Relaxed crystal structures

Ag3Au3In (P63/m), relaxed in r2SCAN:
{"group": "P6_3/m", "cell": {"a": 7.729, "c": 4.845}, "sites": [["Ag", "6h", 0.4742, 0.0985, 0.25], ["Au", "6h", 0.0514, 0.81, 0.25], ["In", "2c", "1/3", "2/3", 0.25]]}

Au3InBi2 (Cmcm), relaxed in r2SCAN:
{"group": "Cmcm", "cell": {"a": 13.633, "b": 7.771, "c": 5.583}, "sites": [["Au", "4a", 0, 0, 0], ["Au", "8e", 0.347, 0, 0], ["In", "4c", 0, 0.3242, 0.25], ["Bi", "8g", 0.1695, 0.8339, 0.25]]}

LaAu3In4 (P4/mmm), relaxed in r2SCAN:
{"group": "P4/mmm", "cell": {"a": 4.527, "c": 9.305}, "sites": [["La", "1a", 0, 0, 0], ["Au", "1b", 0, 0, 0.5], ["Au", "2h", 0.5, 0.5, 0.1437], ["In", "4i", 0, 0.5, 0.3191]]}

NdAu3In3 (Pmmn), relaxed in r2SCAN:
{"group": "Pmmn", "origin": 2, "cell": {"a": 4.561, "b": 7.534, "c": 9.232}, "sites": [["Nd", "2a", 0.25, 0.25, 0.2223], ["Au", "2b", 0.25, 0.75, 0.4376], ["Au", "4e", 0.25, 0.0067, 0.9072], ["In", "2b", 0.25, 0.75, 0.131], ["In", "4e", 0.25, 0.0436, 0.616]]}

Rb2Au5In3 (Ibam), relaxed in r2SCAN:
{"group": "Ibam", "cell": {"a": 11.216, "b": 13.549, "c": 6.888}, "sites": [["Rb", "8j", 0.2342, 0.1302, 0], ["Au", "4a", 0, 0, 0.25], ["Au", "8g", 0, 0.2784, 0.25], ["Au", "8j", 0.1531, 0.3898, 0], ["In", "4b", 0.5, 0, 0.25], ["In", "8j", 0.1018, 0.8622, 0]]}

Rb2Au5In3 (C2/m), relaxed in r2SCAN:
{"group": "I2/m", "cell": {"a": 13.542, "b": 6.867, "c": 11.242, "beta": 91.9}, "sites": [["Rb", "4i", 0.1334, 0, 0.2341], ["Rb", "4i", 0.3725, 0, 0.734], ["Au", "4g", 0, 0.2193, 0], ["Au", "8j", 0.2784, 0.2837, 0.0032], ["Au", "4i", 0.3877, 0, 0.144], ["Au", "4i", 0.1088, 0, 0.6636], ["In", "4h", 0, 0.2455, 0.5], ["In", "4i", 0.8475, 0, 0.0953], ["In", "4i", 0.6241, 0, 0.6059]]}

Au2RhIn (P4/mmm), relaxed in r2SCAN:
{"group": "P4/mmm", "cell": {"a": 3.987, "c": 4.281}, "sites": [["Au", "2e", 0, 0.5, 0.5], ["Rh", "1a", 0, 0, 0], ["In", "1c", 0.5, 0.5, 0]]}

Au2RhIn (P4/mmm), relaxed in r2SCAN:
{"group": "P4/mmm", "cell": {"a": 3.161, "c": 20.645}, "sites": [["Rh", "1a", 0, 0, 0], ["In", "2h", 0.5, 0.5, 0.0802], ["Au", "2g", 0, 0, 0.1703], ["Au", "2h", 0.5, 0.5, 0.2586], ["Au", "2g", 0, 0, 0.3423], ["Rh", "2h", 0.5, 0.5, 0.4238], ["In", "1b", 0, 0, 0.5]]}

Au2RhSn (P4/mmm), relaxed in r2SCAN:
{"group": "P4/mmm", "cell": {"a": 4.029, "c": 4.247}, "sites": [["Au", "2e", 0, 0.5, 0.5], ["Rh", "1a", 0, 0, 0], ["Sn", "1c", 0.5, 0.5, 0]]}

Au2RuSn (P4/mmm), relaxed in r2SCAN:
{"group": "P4/mmm", "cell": {"a": 3.988, "c": 4.306}, "sites": [["Au", "2e", 0, 0.5, 0.5], ["Ru", "1a", 0, 0, 0], ["Sn", "1c", 0.5, 0.5, 0]]}
